Relaxed surfaces of Zr5SSb3 (P63/mcm)

Miller indices refer to the conventional cell with roughly a = 8.4 Å, c = 5.9 Å. A slab's termination, or an adsorbate's site, needn't be the most stable one. Unless it was free, the lattice is the bulk crystal's, which may come from another functional.

A (10-10) slab (4 S, 12 Sb and 20 Zr atoms), relaxed in RPBE:
36
Lattice="6.1567 0 0 0 8.5185 0 0 0 28.2605" pbc="T T F"
Sb 1.539 2.512 7.356
Sb 4.618 6.007 7.356
Zr 0 0 8.103
Zr 3.078 0 8.103
Zr 4.618 3.169 8.607
Zr 1.539 5.35 8.607
Zr 1.539 2.136 10.412
S 0 4.259 10.408
S 3.078 4.259 10.408
Zr 4.618 6.382 10.412
Sb 4.618 0.871 10.47
Sb 1.539 7.647 10.47
Zr 4.618 3.227 12.281
Zr 1.539 5.292 12.281
Zr 0 0 12.913
Zr 3.078 0 12.913
Sb 1.539 2.548 13.383
Sb 4.618 5.971 13.383
Sb 4.618 1.711 14.877
Sb 1.539 6.807 14.877
Zr 0 4.259 15.347
Zr 3.078 4.259 15.347
Zr 1.539 1.033 15.98
Zr 4.618 7.486 15.98
Zr 4.618 2.123 17.849
Sb 1.539 3.388 17.791
Sb 4.618 5.131 17.791
Zr 1.539 6.395 17.849
S 0 0 17.853
S 3.078 0 17.853
Zr 1.539 1.09 19.653
Zr 4.618 7.428 19.653
Zr 0 4.259 20.158
Zr 3.078 4.259 20.158
Sb 4.618 1.747 20.904
Sb 1.539 6.771 20.904

A (10-10) slab with CO added as an adsorbate (1 C, 1 O, 4 S, 12 Sb and 20 Zr atoms), relaxed in RPBE with the first 18 atoms held:
38
Lattice="6.1567 0 0 0 8.5185 0 0 0 28.2605" pbc="T T F"
Sb 1.539 2.512 6.106
Sb 4.618 6.007 6.106
Zr 0 0 6.853
Zr 3.078 0 6.853
Zr 4.618 3.169 7.357
Zr 1.539 5.35 7.357
Sb 4.618 0.871 9.22
Zr 1.539 2.136 9.162
S 0 4.259 9.158
S 3.078 4.259 9.158
Zr 4.618 6.382 9.162
Sb 1.539 7.647 9.22
Zr 4.618 3.227 11.031
Zr 1.539 5.292 11.031
Zr 0 0 11.663
Zr 3.078 0 11.663
Sb 1.539 2.548 12.133
Sb 4.618 5.971 12.133
Sb 4.617 1.702 13.638
Sb 1.539 6.803 13.619
Zr 3.084 4.259 14.113
Zr 6.151 4.259 14.113
Zr 1.539 1.038 14.705
Zr 4.617 7.445 14.735
Zr 4.617 2.106 16.628
Sb 1.54 3.405 16.551
Sb 4.617 5.114 16.616
Zr 1.539 6.401 16.573
S 3.084 8.499 16.562
S 6.151 8.499 16.562
Zr 4.618 7.457 18.415
Zr 1.539 1.175 18.517
Zr 0.058 4.195 19.041
Zr 3.02 4.195 19.043
Sb 1.539 6.829 19.601
Sb 4.617 1.644 19.657
C 1.538 2.562 20.053
O 1.538 3.671 20.739

A (10-10) slab with CO added as an adsorbate (1 C, 1 O, 4 S, 12 Sb and 20 Zr atoms), relaxed in RPBE with the first 18 atoms held:
38
Lattice="6.1567 0 0 0 8.5185 0 0 0 28.2605" pbc="T T F"
Sb 1.539 2.512 6.106
Sb 4.618 6.007 6.106
Zr 0 0 6.853
Zr 3.078 0 6.853
Zr 4.618 3.169 7.357
Zr 1.539 5.35 7.357
Sb 4.618 0.871 9.22
Zr 1.539 2.136 9.162
S 0 4.259 9.158
S 3.078 4.259 9.158
Zr 4.618 6.382 9.162
Sb 1.539 7.647 9.22
Zr 4.618 3.227 11.031
Zr 1.539 5.292 11.031
Zr 0 0 11.663
Zr 3.078 0 11.663
Sb 1.539 2.548 12.133
Sb 4.618 5.971 12.133
Sb 4.618 1.699 13.622
Sb 1.535 6.801 13.619
Zr 3.08 4.255 14.103
Zr 6.146 4.259 14.113
Zr 1.582 1.023 14.702
Zr 4.613 7.466 14.744
Sb 1.519 3.377 16.538
S 3.089 0.011 16.633
Zr 4.636 2.132 16.565
Sb 4.596 5.142 16.585
Zr 1.578 6.393 16.575
S 0.029 8.514 16.579
Zr 4.659 7.459 18.442
Zr 1.488 1.137 18.554
Zr 3.075 4.233 18.939
Zr 0.091 4.186 19.011
Sb 4.566 1.717 19.569
Sb 1.592 6.764 19.618
C 1.211 2.784 20.152
O 1.567 1.746 20.769
